Relaxed point defects in Cd3In3PAs2Se3 (P3m1)

Each is one defect in a periodic cell, named by the atoms that it adds and removes. Nearby atoms may have rearranged, and its site needn't be the most stable one. Unless it was free, the lattice is the bulk crystal's, which may come from another functional.

One Se vacancy (As14Cd21In21P7Se20, charge +2), relaxed in r2SCAN:
83
Lattice="8.5789 7.4295 0 10.7236 -3.7148 0 4.2894 0 -21.2147" pbc="T T T"
P 4.292 -0.001 -21.186
P 8.576 -0.004 -21.211
P 12.869 -0.003 -21.195
P 17.157 -0.006 -21.196
P 10.724 3.714 -21.19
P 15.014 3.712 -21.194
P 19.303 3.715 -21.188
In 10.725 -1.226 -20.495
In 15.017 -1.231 -20.483
In 8.585 2.48 -20.499
In 12.873 2.483 -20.492
In 17.163 2.483 -20.495
In 21.453 2.486 -20.485
In 15.018 6.198 -20.489
Se 10.705 -1.226 -17.834
Se 15.013 -1.248 -17.814
Se 8.602 2.482 -17.837
Se 12.87 2.454 -17.829
Se 17.158 2.474 -17.833
Se 21.455 2.48 -17.815
Se 15.005 6.193 -17.821
Cd 12.838 -2.46 -16.877
Cd 15.023 1.235 -16.866
Cd 19.303 1.243 -16.873
Cd 6.468 1.255 -16.887
Cd 12.871 4.921 -16.874
Cd 17.152 4.949 -16.874
Cd 10.727 1.237 -16.836
As 12.823 -2.44 -14.218
As 10.725 1.236 -14.204
As 19.28 1.22 -14.237
As 6.493 1.264 -14.227
As 15.01 1.267 -14.231
As 12.863 4.897 -14.214
As 17.183 4.942 -14.239
In 4.299 0.015 -13.86
In 8.612 -0.03 -13.386
In 17.125 0.037 -13.381
In 12.893 0.055 -13.38
In 10.685 3.723 -13.389
In 15.06 3.747 -13.383
In 19.304 3.682 -13.391
Se 8.574 0 -10.716
Se 12.841 0.006 -10.71
Se 6.475 3.681 -10.712
Se 10.723 3.704 -10.718
Se 14.998 3.669 -10.712
Se 19.293 3.75 -10.719
Cd 17.172 2.455 -9.677
Cd 10.725 -1.218 -9.633
Cd 8.602 2.437 -9.628
Cd 12.838 2.485 -9.632
Cd 15.013 -0.712 -9.452
Cd 10.259 5.934 -9.452
Cd 6.877 -1.524 -9.446
As 6.419 -1.239 -6.953
As 10.683 -1.233 -7.033
As 12.879 2.439 -7.03
As 4.291 2.466 -6.955
As 8.604 2.5 -7.03
As 17.158 2.474 -7.049
As 10.726 6.197 -6.957
In 12.823 -2.436 -6.173
In 10.728 1.245 -6.157
In 6.487 1.272 -6.171
In 12.865 4.904 -6.166
In 8.581 -2.489 -6.123
In 15.037 1.26 -6.121
In 8.561 4.973 -6.121
Se 8.585 -2.484 -3.507
Se 12.864 -2.479 -3.545
Se 6.435 1.234 -3.542
Se 10.723 1.237 -3.532
Se 15.01 1.242 -3.506
Se 8.571 4.949 -3.506
Se 12.866 4.946 -3.54
Cd 4.287 -0.003 -2.534
Cd 8.579 0.005 -2.515
Cd 12.859 -0.009 -2.516
Cd 6.43 3.703 -2.507
Cd 10.727 3.711 -2.514
Cd 15.01 3.721 -2.505
Cd 19.313 3.715 -2.503

One Se vacancy (As14Cd21In21P7Se20, charge -2), relaxed in r2SCAN:
83
Lattice="8.5789 7.4295 0 10.7236 -3.7148 0 4.2894 0 -21.2147" pbc="T T T"
P 15.021 -3.702 -21.207
P 8.564 0.008 -21.212
P 12.853 0.031 -21.203
P 10.721 3.724 -21.212
P 15.005 3.716 -21.184
In 10.717 -1.223 -20.474
In 15.011 -1.204 -20.474
In 8.578 2.499 -20.463
In 21.462 2.493 -20.452
In 12.86 2.513 -20.402
In 17.164 2.494 -20.45
In 15.011 6.204 -20.435
Se 10.707 -1.19 -17.817
Se 15.007 -1.175 -17.823
Se 8.567 2.519 -17.814
Se 17.152 2.514 -17.792
Se 21.468 2.504 -17.795
Se 15.01 6.209 -17.775
Se 12.85 2.602 -17.727
Cd 12.863 -2.432 -16.791
Cd 6.42 1.274 -16.776
Cd 10.714 1.287 -16.755
Cd 19.309 1.282 -16.76
Cd 14.986 1.296 -16.735
Cd 17.171 4.991 -16.713
Cd 12.872 5.096 -16.545
As 12.903 -2.436 -14.194
As 6.378 1.293 -14.178
As 19.328 1.32 -14.151
As 10.685 1.333 -14.137
As 14.992 1.305 -14.124
As 17.16 5.01 -14.097
As 12.883 5.271 -13.905
In 12.817 0.041 -13.336
In 8.522 0.103 -13.271
In 17.198 0.061 -13.334
In 10.785 3.832 -13.273
In 14.972 3.806 -13.251
In 19.351 3.812 -13.272
In 4.28 0.441 -12.738
Se 12.787 -0.105 -10.681
Se 6.388 3.651 -10.682
Se 8.273 -0.129 -10.621
Se 19.632 3.595 -10.63
Se 10.727 3.672 -10.631
Se 15.122 3.657 -10.611
Cd 14.964 -1.8 -10.238
Cd 10.554 -1.326 -9.76
Cd 5.739 -1.287 -9.72
Cd 8.555 2.39 -9.728
Cd 12.918 2.392 -9.734
Cd 17.373 2.437 -9.73
Cd 11.51 6.18 -9.723
As 4.291 2.349 -7.407
As 6.444 -1.311 -7.091
As 10.721 -1.307 -7.103
As 8.565 2.421 -7.077
As 12.864 2.438 -7.083
As 17.184 2.424 -7.091
As 10.742 6.105 -7.109
In 15.02 1.114 -6.419
In 12.92 -2.536 -6.338
In 6.389 1.185 -6.309
In 10.724 1.186 -6.27
In 8.581 -2.515 -6.226
In 8.605 4.913 -6.242
In 12.89 4.933 -6.187
Se 15.023 1.181 -3.681
Se 2.158 1.233 -3.63
Se 6.405 1.23 -3.604
Se 10.714 1.21 -3.576
Se 8.579 4.935 -3.552
Se 8.584 -2.496 -3.538
Se 12.868 4.909 -3.511
Cd 4.275 -0.009 -2.557
Cd 8.55 0.007 -2.553
Cd 12.891 -0.009 -2.581
Cd 15.029 3.636 -2.567
Cd 6.42 3.701 -2.557
Cd 19.335 3.712 -2.555
Cd 10.705 3.679 -2.527
P 12.869 0.014 -0.019
P 15.019 3.709 -0.001

One Se vacancy (As14Cd21In21P7Se20, charge -1, atomic moments summing to 0.5 μB), relaxed in r2SCAN:
83
Lattice="8.5789 7.4295 0 10.7236 -3.7148 0 4.2894 0 -21.2147" pbc="T T T"
P 8.575 0.005 -21.203
P 12.859 0.024 -21.198
P 15.006 3.719 -21.192
In 10.727 -1.227 -20.461
In 15.015 -1.211 -20.474
In 8.579 2.495 -20.459
In 17.163 2.496 -20.46
In 21.461 2.491 -20.457
In 12.864 2.51 -20.415
In 15.013 6.207 -20.449
Se 10.736 -1.204 -17.794
Se 15.009 -1.176 -17.814
Se 8.552 2.501 -17.798
Se 17.15 2.515 -17.798
Se 21.455 2.499 -17.794
Se 15.018 6.211 -17.783
Se 12.846 2.588 -17.74
Cd 12.894 -2.452 -16.77
Cd 6.397 1.26 -16.761
Cd 10.713 1.283 -16.764
Cd 14.987 1.302 -16.754
Cd 19.296 1.27 -16.772
Cd 17.179 4.991 -16.735
Cd 12.873 5.084 -16.611
As 12.902 -2.449 -14.152
As 19.313 1.299 -14.156
As 6.367 1.274 -14.139
As 10.69 1.313 -14.138
As 14.988 1.295 -14.135
As 17.16 5.005 -14.114
As 12.877 5.2 -13.966
In 12.826 0.038 -13.324
In 8.533 0.089 -13.281
In 17.178 0.054 -13.331
In 10.767 3.811 -13.29
In 14.984 3.79 -13.275
In 19.332 3.79 -13.283
In 4.274 0.286 -12.802
Se 12.838 -0.136 -10.67
Se 6.358 3.621 -10.677
Se 8.342 -0.067 -10.621
Se 19.556 3.594 -10.633
Se 10.773 3.746 -10.635
Se 15.07 3.735 -10.622
Cd 4.253 1.874 -10.109
Cd 11.378 6.296 -9.757
Cd 10.586 -1.319 -9.74
Cd 5.878 -1.171 -9.731
Cd 12.921 2.38 -9.728
Cd 17.284 2.427 -9.727
Cd 8.585 2.461 -9.718
As 4.288 2.359 -7.348
As 6.416 -1.288 -7.099
As 10.723 -1.298 -7.095
As 8.575 2.425 -7.078
As 12.865 2.43 -7.084
As 17.174 2.423 -7.096
As 10.765 6.134 -7.129
In 15.02 1.129 -6.375
In 8.575 -2.511 -6.256
In 12.911 -2.521 -6.295
In 6.399 1.205 -6.279
In 8.613 4.922 -6.274
In 10.728 1.189 -6.248
In 12.883 4.917 -6.189
Se 15.024 1.182 -3.663
Se 8.569 -2.493 -3.575
Se 2.158 1.226 -3.61
Se 6.416 1.229 -3.596
Se 10.718 1.209 -3.57
Se 8.588 4.944 -3.587
Se 12.868 4.913 -3.527
Cd 12.89 -0.012 -2.568
Cd 15.027 3.645 -2.564
Cd 6.438 3.707 -2.558
Cd 19.316 3.711 -2.563
Cd 4.286 -0.013 -2.546
Cd 8.558 -0.006 -2.546
Cd 10.701 3.686 -2.533
P 10.728 -3.704 -0.001
P 12.871 0.011 -0.01
P 6.433 3.722 0.002
P 15.02 3.71 -0.001

One P vacancy (As14Cd21In21P6Se21, charge +3), relaxed in r2SCAN:
83
Lattice="8.5789 7.4295 0 10.7236 -3.7148 0 4.2894 0 -21.2147" pbc="T T T"
In 17.175 2.47 -20.466
In 10.807 -1.205 -20.383
In 8.56 2.398 -20.373
In 12.808 2.562 -20.383
In 15.02 -0.558 -20.233
In 20.864 2.167 -20.233
In 15.598 5.844 -20.228
Se 14.999 -1.297 -17.79
Se 10.653 -1.237 -17.785
Se 12.879 2.42 -17.785
Se 8.605 2.508 -17.777
Se 17.146 2.467 -17.829
Se 21.472 2.493 -17.78
Se 14.951 6.204 -17.788
Cd 12.773 -2.436 -16.734
Cd 10.719 1.229 -16.717
Cd 15.042 1.209 -16.715
Cd 6.498 1.273 -16.735
Cd 19.28 1.274 -16.709
Cd 12.849 4.851 -16.724
Cd 17.105 4.918 -16.717
As 12.857 -2.48 -14.151
As 6.424 1.234 -14.15
As 10.716 1.235 -14.134
As 15.002 1.228 -14.133
As 19.293 1.239 -14.129
As 12.857 4.946 -14.144
As 17.143 4.948 -14.135
In 4.283 0.007 -13.324
In 8.575 0.009 -13.309
In 12.858 0.002 -13.299
In 17.153 0.006 -13.305
In 10.717 3.72 -13.301
In 15.006 3.717 -13.301
In 19.297 3.727 -13.3
Se 4.278 -0.004 -10.687
Se 8.579 -0.009 -10.674
Se 12.863 -0.01 -10.666
Se 17.158 0.005 -10.673
Se 10.716 3.719 -10.668
Se 15.01 3.709 -10.668
Se 19.298 3.718 -10.667
Cd 6.427 -1.235 -9.71
Cd 10.719 -1.24 -9.67
Cd 15.02 -1.244 -9.707
Cd 8.573 2.469 -9.708
Cd 12.861 2.473 -9.705
Cd 17.16 2.48 -9.68
Cd 10.718 6.195 -9.683
As 6.41 -1.226 -7.086
As 8.584 2.448 -7.083
As 4.318 2.49 -7.085
As 12.869 2.478 -7.083
As 10.712 6.195 -7.052
As 10.727 -1.246 -7.041
As 17.165 2.485 -7.049
In 8.55 -2.442 -6.281
In 12.913 -2.447 -6.288
In 10.742 1.248 -6.267
In 15.015 1.26 -6.277
In 8.581 4.923 -6.284
In 12.864 4.959 -6.276
In 6.443 1.247 -6.247
Se 8.519 -2.42 -3.558
Se 6.44 1.238 -3.564
Se 14.984 1.221 -3.589
Se 2.23 1.27 -3.565
Se 10.726 1.28 -3.579
Se 8.569 4.871 -3.559
Se 12.904 4.941 -3.588
Cd 19.311 3.72 -3.363
Cd 4.34 -0.055 -2.601
Cd 12.823 0.041 -2.601
Cd 8.614 0.073 -2.596
Cd 6.364 3.71 -2.607
Cd 10.789 3.748 -2.595
Cd 15.011 3.657 -2.604
P 4.38 -0.02 -0.033
P 12.942 0.002 -0.037
P 8.546 0.102 -0.031
P 10.716 3.639 -0.032
P 6.363 3.664 -0.036
P 14.969 3.775 -0.04

One P vacancy (As14Cd21In21P6Se21, charge -3), loosely relaxed in r2SCAN:
83
Lattice="8.5789 7.4295 0 10.7236 -3.7148 0 4.2894 0 -21.2147" pbc="T T T"
P 17.058 -0.087 -21.151
P 8.428 -0.03 -21.161
P 12.741 0.018 -21.209
P 15.036 3.587 -21.196
P 19.427 3.659 -21.11
P 10.705 3.855 -21.116
In 14.764 -1.641 -20.866
In 14.546 6.162 -20.947
In 10.609 -1.255 -20.55
In 8.571 2.488 -20.57
In 12.805 2.48 -20.558
In 17.229 2.402 -20.533
In 21.961 2.79 -20.329
Se 14.957 -1.292 -17.991
Se 14.923 6.181 -18.035
Se 10.689 -1.256 -17.82
Se 8.527 2.445 -17.834
Se 12.842 2.474 -17.83
Se 17.118 2.466 -17.821
Se 21.389 2.439 -17.649
Cd 14.974 1.143 -16.937
Cd 6.333 1.172 -16.948
Cd 10.694 1.236 -16.88
Cd 17.044 4.996 -16.947
Cd 12.884 -2.467 -16.845
Cd 19.23 1.19 -16.827
Cd 12.897 4.971 -16.845
As 6.411 1.231 -14.269
As 15.004 1.228 -14.253
As 17.138 4.954 -14.267
As 12.868 -2.462 -14.19
As 10.711 1.236 -14.219
As 19.284 1.229 -14.184
As 12.878 4.944 -14.19
In 4.293 0.008 -13.351
In 8.559 0.008 -13.391
In 12.868 0.026 -13.352
In 17.141 -0.005 -13.367
In 10.725 3.722 -13.364
In 15.028 3.709 -13.36
In 19.291 3.735 -13.39
Se 4.297 -0.012 -10.67
Se 8.56 0.004 -10.707
Se 12.855 0.008 -10.677
Se 17.158 0.001 -10.691
Se 10.727 3.707 -10.685
Se 15.03 3.706 -10.678
Se 19.301 3.712 -10.704
Cd 10.698 -1.242 -9.664
Cd 15.016 -1.233 -9.675
Cd 6.445 -1.249 -9.618
Cd 8.577 2.478 -9.644
Cd 12.877 2.485 -9.638
Cd 17.175 2.473 -9.629
Cd 10.718 6.183 -9.644
As 15.031 -1.215 -7.066
As 6.464 -1.24 -6.993
As 10.719 -1.249 -7.047
As 8.593 2.498 -7.023
As 12.877 2.49 -7.021
As 17.181 2.487 -7.01
As 10.727 6.189 -7.024
In 12.896 -2.449 -6.193
In 10.736 1.236 -6.173
In 6.444 1.267 -6.17
In 15.033 1.262 -6.154
In 8.611 -2.474 -6.062
In 8.592 4.976 -6.074
In 12.883 4.98 -6.13
Se 10.726 1.213 -3.551
Se 2.226 1.292 -3.595
Se 6.451 1.306 -3.541
Se 15.042 1.274 -3.527
Se 12.913 4.952 -3.499
Se 8.619 5.115 -3.455
Se 8.76 -2.548 -3.44
Cd 4.318 0.041 -2.467
Cd 8.546 -0.031 -2.512
Cd 12.911 0.015 -2.457
Cd 10.697 3.693 -2.506
Cd 6.502 3.795 -2.426
Cd 15.106 3.753 -2.422
Cd 11.064 -3.538 -1.924

One P vacancy (As14Cd21In21P6Se21, charge +1), relaxed in r2SCAN:
83
Lattice="8.5789 7.4295 0 10.7236 -3.7148 0 4.2894 0 -21.2147" pbc="T T T"
P 10.725 3.7 -21.194
P 15.085 3.684 -21.16
P 19.537 3.685 -21.165
P 8.362 -0.05 -21.146
In 12.88 2.508 -20.482
In 21.869 2.454 -20.467
In 14.582 6.156 -20.478
In 10.579 -1.286 -20.437
In 8.594 2.416 -20.419
In 17.333 2.536 -20.437
In 14.98 -0.596 -20.294
Se 14.996 -1.272 -17.807
Se 10.683 -1.241 -17.798
Se 8.582 2.469 -17.787
Se 12.877 2.467 -17.82
Se 17.171 2.454 -17.799
Se 10.761 6.173 -17.822
Se 14.965 6.171 -17.824
Cd 12.801 -2.517 -16.797
Cd 6.463 1.192 -16.795
Cd 10.742 1.239 -16.787
Cd 15.004 1.244 -16.773
Cd 19.327 1.237 -16.796
Cd 17.118 4.939 -16.799
Cd 12.866 4.938 -16.741
As 12.857 -2.481 -14.183
As 6.417 1.231 -14.182
As 10.711 1.232 -14.173
As 15.004 1.229 -14.167
As 8.582 4.95 -14.18
As 17.142 4.942 -14.182
As 12.858 4.934 -14.139
In 4.28 0 -13.337
In 8.569 0 -13.346
In 12.858 0.004 -13.335
In 17.164 0.006 -13.349
In 10.714 3.713 -13.315
In 15.013 3.717 -13.32
In 19.296 3.721 -13.334
Se 4.272 -0.003 -10.682
Se 8.567 -0.014 -10.69
Se 12.857 -0.006 -10.681
Se 17.153 0 -10.693
Se 10.709 3.706 -10.663
Se 15.011 3.701 -10.668
Se 19.298 3.707 -10.678
Cd 6.417 -1.242 -9.696
Cd 10.712 -1.243 -9.684
Cd 15.013 -1.237 -9.698
Cd 8.559 2.459 -9.692
Cd 12.86 2.471 -9.68
Cd 17.159 2.467 -9.671
Cd 10.717 6.185 -9.667
As 6.412 -1.231 -7.069
As 10.726 -1.241 -7.053
As 8.569 2.442 -7.065
As 4.312 2.492 -7.071
As 12.871 2.479 -7.053
As 17.165 2.476 -7.041
As 10.727 6.186 -7.034
In 8.561 -2.448 -6.258
In 12.902 -2.45 -6.259
In 6.429 1.24 -6.195
In 10.734 1.249 -6.23
In 15.017 1.257 -6.215
In 8.587 4.923 -6.249
In 12.878 4.957 -6.196
Se 8.527 -2.438 -3.564
Se 15.012 1.225 -3.553
Se 2.207 1.273 -3.559
Se 10.711 1.263 -3.561
Se 6.397 1.212 -3.533
Se 8.591 4.846 -3.55
Se 12.912 4.935 -3.53
Cd 19.308 3.691 -3.237
Cd 12.836 0.049 -2.553
Cd 4.294 -0.052 -2.456
Cd 8.589 0.056 -2.547
Cd 6.393 3.68 -2.51
Cd 10.797 3.715 -2.473
Cd 15.021 3.666 -2.475
P 8.436 0.025 -0.004
P 12.943 0.047 -0.004

One P vacancy (As14Cd21In21P6Se21, charge -1), relaxed in r2SCAN:
83
Lattice="8.5789 7.4295 0 10.7236 -3.7148 0 4.2894 0 -21.2147" pbc="T T T"
P 10.739 3.589 -21.193
P 15.095 3.593 -21.166
P 19.56 3.629 -21.161
P 8.308 -0.114 -21.148
In 14.951 -1.388 -21.004
In 10.593 -1.302 -20.518
In 8.532 2.39 -20.517
In 12.912 2.384 -20.505
In 17.338 2.44 -20.478
In 11.167 6.042 -20.456
In 14.531 6.027 -20.458
Se 15.007 -1.335 -18.139
Se 10.713 -1.264 -17.833
Se 12.876 2.441 -17.82
Se 8.556 2.452 -17.832
Se 17.177 2.451 -17.813
Se 10.77 6.16 -17.801
Se 14.987 6.159 -17.796
Cd 15.019 1.094 -16.961
Cd 12.938 -2.458 -16.9
Cd 6.349 1.244 -16.889
Cd 10.709 1.223 -16.849
Cd 19.326 1.213 -16.835
Cd 12.886 4.912 -16.764
Cd 17.156 4.943 -16.824
As 12.881 -2.476 -14.251
As 15.017 1.209 -14.29
As 6.421 1.239 -14.237
As 10.719 1.233 -14.208
As 8.585 4.947 -14.197
As 17.157 4.954 -14.189
As 12.869 4.932 -14.144
In 4.293 0.011 -13.35
In 8.571 0.023 -13.353
In 12.881 0.008 -13.38
In 17.154 0.007 -13.366
In 15.03 3.686 -13.366
In 19.323 3.731 -13.373
In 10.719 3.711 -13.324
Se 4.278 -0.005 -10.682
Se 8.562 0.04 -10.676
Se 12.863 0.009 -10.712
Se 17.152 0 -10.693
Se 10.714 3.716 -10.657
Se 15.034 3.692 -10.691
Se 19.319 3.731 -10.699
Cd 6.434 -1.248 -9.678
Cd 10.712 -1.218 -9.676
Cd 14.999 -1.234 -9.675
Cd 12.875 2.48 -9.661
Cd 17.194 2.472 -9.657
Cd 8.566 2.513 -9.593
Cd 10.713 6.193 -9.627
As 10.714 -1.208 -7.052
As 14.991 -1.215 -7.055
As 6.433 -1.218 -7.049
As 12.86 2.498 -7.037
As 17.181 2.493 -7.029
As 8.565 2.553 -6.957
As 10.717 6.205 -6.996
In 8.583 -2.446 -6.181
In 12.856 -2.441 -6.17
In 6.416 1.274 -6.191
In 10.715 1.273 -6.165
In 15.022 1.277 -6.207
In 12.883 4.984 -6.159
In 8.584 5.044 -6.011
Se 15.06 1.281 -3.568
Se 8.584 -2.44 -3.543
Se 12.832 -2.434 -3.528
Se 6.341 1.297 -3.548
Se 10.698 1.271 -3.524
Se 12.886 4.957 -3.509
Se 8.6 5.237 -3.33
Cd 8.481 0.054 -2.566
Cd 12.928 0.062 -2.553
Cd 4.221 0.014 -2.467
Cd 15.052 3.737 -2.479
Cd 6.499 3.779 -2.511
Cd 10.693 3.758 -2.484
Cd 10.704 -3.264 -2.015
P 8.435 -0.034 -0.032
P 12.89 -0.001 -0.02

One P vacancy (As14Cd21In21P6Se21, charge -2, atomic moments summing to 0.5 μB), loosely relaxed in r2SCAN:
83
Lattice="8.5789 7.4295 0 10.7236 -3.7148 0 4.2894 0 -21.2147" pbc="T T T"
P 8.43 -0.065 -21.172
P 17.155 -0.004 -21.195
P 15.056 3.592 -21.191
P 10.702 3.698 -21.173
P 19.427 3.675 -21.158
In 14.909 -1.39 -20.928
In 14.597 6.129 -20.78
In 10.632 -1.255 -20.531
In 8.554 2.429 -20.543
In 17.255 2.449 -20.502
In 12.857 2.457 -20.528
In 21.78 2.514 -20.474
Se 14.973 -1.317 -18.072
Se 14.936 6.18 -17.978
Se 10.691 -1.258 -17.825
Se 8.536 2.451 -17.834
Se 12.853 2.462 -17.824
Se 17.136 2.463 -17.813
Se 10.712 6.16 -17.765
Cd 14.987 1.119 -16.951
Cd 12.896 -2.47 -16.878
Cd 6.338 1.2 -16.923
Cd 10.694 1.231 -16.862
Cd 17.069 4.98 -16.901
Cd 19.279 1.211 -16.841
Cd 12.89 4.954 -16.822
As 6.407 1.233 -14.256
As 15.001 1.217 -14.274
As 12.868 -2.473 -14.223
As 10.707 1.233 -14.211
As 19.285 1.229 -14.197
As 12.863 4.94 -14.181
As 17.134 4.956 -14.24
In 8.555 0.014 -13.369
In 12.867 0.014 -13.364
In 17.138 0 -13.367
In 15.018 3.699 -13.369
In 19.294 3.733 -13.39
In 4.287 0.006 -13.344
In 10.713 3.718 -13.348
Se 4.296 -0.012 -10.667
Se 8.566 0.021 -10.688
Se 12.859 0.003 -10.692
Se 17.149 -0.003 -10.689
Se 10.722 3.716 -10.674
Se 15.033 3.697 -10.689
Se 19.307 3.72 -10.709
Cd 10.709 -1.238 -9.662
Cd 15.004 -1.238 -9.655
Cd 12.877 2.482 -9.655
Cd 6.451 -1.256 -9.635
Cd 8.573 2.499 -9.621
Cd 17.186 2.471 -9.638
Cd 10.715 6.194 -9.635
As 6.469 -1.241 -7.008
As 10.726 -1.239 -7.039
As 15.009 -1.226 -7.038
As 8.587 2.526 -6.992
As 12.877 2.49 -7.035
As 17.19 2.488 -7.013
As 10.726 6.198 -7.008
In 6.442 1.265 -6.184
In 10.733 1.25 -6.174
In 15.035 1.267 -6.176
In 12.889 4.979 -6.153
In 8.616 -2.47 -6.083
In 12.877 -2.456 -6.135
In 8.596 5.008 -6.028
Se 6.421 1.287 -3.551
Se 12.844 -2.47 -3.505
Se 10.723 1.235 -3.544
Se 15.055 1.273 -3.545
Se 12.9 4.956 -3.514
Se 8.733 -2.529 -3.445
Se 8.619 5.177 -3.377
Cd 4.284 0.036 -2.484
Cd 8.538 -0.011 -2.54
Cd 12.926 0.023 -2.511
Cd 10.703 3.717 -2.504
Cd 6.511 3.773 -2.488
Cd 15.084 3.759 -2.478
Cd 10.895 -3.456 -1.746
P 8.458 0.025 -0.013

One As vacancy (As13Cd21In21P7Se21, charge +3), relaxed in r2SCAN:
83
Lattice="8.5789 7.4295 0 10.7236 -3.7148 0 4.2894 0 -21.2147" pbc="T T T"
P 8.574 -0.007 -21.16
P 12.857 -0.007 -21.155
P 17.147 0 -21.165
P 10.719 3.712 -21.166
P 19.302 3.708 -21.156
P 4.286 0.004 -21.147
P 15.009 3.713 -21.148
In 8.574 2.483 -20.456
In 10.721 -1.237 -20.426
In 15.009 -1.227 -20.421
In 12.868 2.482 -20.439
In 17.156 2.484 -20.431
In 21.451 2.483 -20.43
In 15.011 6.199 -20.429
Se 10.72 -1.245 -17.792
Se 15.007 -1.232 -17.786
Se 8.561 2.47 -17.818
Se 12.865 2.467 -17.802
Se 17.153 2.471 -17.795
Se 21.45 2.481 -17.797
Se 15.007 6.195 -17.794
Cd 10.71 1.243 -16.85
Cd 12.868 -2.475 -16.809
Cd 6.424 1.238 -16.811
Cd 15.009 1.243 -16.805
Cd 19.307 1.232 -16.849
Cd 12.865 4.944 -16.839
Cd 17.15 4.95 -16.834
As 12.873 -2.471 -14.181
As 6.424 1.24 -14.183
As 15.015 1.235 -14.178
As 10.699 1.252 -14.225
As 19.329 1.251 -14.225
As 12.869 4.924 -14.213
As 17.155 4.955 -14.211
In 4.292 -0.029 -13.42
In 8.579 0.007 -13.411
In 12.839 0.034 -13.428
In 17.199 0.03 -13.433
In 10.728 3.723 -13.381
In 15.027 3.727 -13.395
In 19.302 3.734 -13.414
Se 4.283 -0.073 -10.695
Se 8.622 -0.013 -10.718
Se 12.81 0.056 -10.706
Se 6.517 3.749 -10.71
Se 10.729 3.719 -10.693
Se 19.273 3.691 -10.72
Se 15.011 3.762 -10.705
Cd 15.022 -1.226 -10.48
Cd 10.732 -1.302 -9.754
Cd 8.625 2.427 -9.752
Cd 10.663 6.192 -9.751
Cd 6.499 -1.193 -9.734
Cd 12.9 2.54 -9.742
Cd 17.108 2.512 -9.747
As 6.424 -1.308 -7.095
As 10.719 -1.169 -7.112
As 17.235 2.434 -7.106
As 8.616 2.496 -7.104
As 12.812 2.523 -7.097
As 10.714 6.16 -7.1
In 8.619 -2.498 -6.22
In 10.745 1.275 -6.112
In 8.598 4.914 -6.09
In 12.839 4.995 -6.11
In 12.38 -2.739 -5.972
In 6.941 0.935 -5.971
In 15.012 1.834 -5.984
Se 8.579 -2.485 -3.58
Se 6.382 1.248 -3.505
Se 10.659 1.244 -3.514
Se 15.006 1.189 -3.513
Se 2.175 1.258 -3.495
Se 12.885 4.897 -3.513
Se 8.61 4.988 -3.499
Cd 4.278 -0.095 -2.452
Cd 12.787 0.047 -2.458
Cd 6.496 3.746 -2.462
Cd 15.057 3.699 -2.45
Cd 8.542 -0.041 -2.448
Cd 10.726 3.708 -2.442
Cd 19.28 3.756 -2.439

One As vacancy (As13Cd21In21P7Se21, charge -3), relaxed in r2SCAN:
83
Lattice="8.5789 7.4295 0 10.7236 -3.7148 0 4.2894 0 -21.2147" pbc="T T T"
P 4.303 0.001 -21.165
P 8.588 -0.002 -21.179
P 12.884 0.008 -21.158
P 17.158 -0.006 -21.203
P 10.735 3.732 -21.211
P 15.021 3.72 -21.181
P 19.309 3.724 -21.174
In 10.739 -1.217 -20.39
In 15.035 -1.234 -20.355
In 8.598 2.497 -20.44
In 12.871 2.504 -20.419
In 17.167 2.476 -20.426
In 21.459 2.491 -20.408
In 15.027 6.202 -20.355
Se 10.782 -1.247 -17.753
Se 17.152 2.448 -17.802
Se 8.62 2.507 -17.84
Se 12.86 2.535 -17.785
Se 21.464 2.491 -17.777
Se 15.176 -1.302 -17.734
Se 15.062 6.321 -17.736
Cd 14.968 1.196 -16.779
Cd 17.147 4.928 -16.761
Cd 12.977 -2.45 -16.695
Cd 19.33 1.232 -16.71
Cd 10.716 1.271 -16.72
Cd 12.946 5.028 -16.696
Cd 6.696 1.366 -16.196
As 14.874 1.221 -14.183
As 17.245 4.886 -14.157
As 13.127 -2.595 -14.079
As 19.12 1.091 -14.109
As 10.461 1.193 -14.119
As 12.884 5.173 -14.084
In 7.939 0.026 -13.811
In 16.856 -0.544 -13.716
In 12.7 -0.055 -13.451
In 10.721 3.745 -13.461
In 14.993 3.722 -13.465
In 19.427 3.607 -13.404
In 4.962 0.361 -13.168
Se 8.53 -0.002 -10.879
Se 17.123 -0.019 -10.838
Se 12.851 -0.016 -10.716
Se 10.69 3.695 -10.722
Se 15.008 3.73 -10.727
Se 19.296 3.712 -10.7
Se 4.278 -0.017 -10.531
Cd 10.642 -1.187 -9.794
Cd 8.493 2.425 -9.808
Cd 17.134 2.412 -9.795
Cd 12.862 2.481 -9.775
Cd 6.505 -1.215 -9.703
Cd 15.05 -1.204 -9.709
Cd 10.689 6.151 -9.71
As 6.452 -1.245 -7.051
As 10.716 -1.236 -7.12
As 15.017 -1.218 -7.057
As 8.568 2.473 -7.132
As 12.865 2.478 -7.106
As 17.159 2.478 -7.114
As 10.719 6.186 -7.063
In 12.868 -2.456 -6.25
In 10.716 1.25 -6.259
In 8.601 -2.474 -6.216
In 6.445 1.252 -6.225
In 15.02 1.272 -6.226
In 8.573 4.953 -6.243
In 12.877 4.96 -6.236
Se 2.147 1.232 -3.567
Se 10.714 1.242 -3.576
Se 15.006 1.25 -3.551
Se 12.869 4.946 -3.557
Se 8.581 4.955 -3.566
Se 8.596 -2.481 -3.539
Se 6.441 1.234 -3.546
Cd 4.291 -0.007 -2.506
Cd 8.59 0 -2.489
Cd 12.854 -0.004 -2.526
Cd 6.439 3.724 -2.531
Cd 10.719 3.715 -2.508
Cd 15.018 3.724 -2.499
Cd 19.32 3.709 -2.49
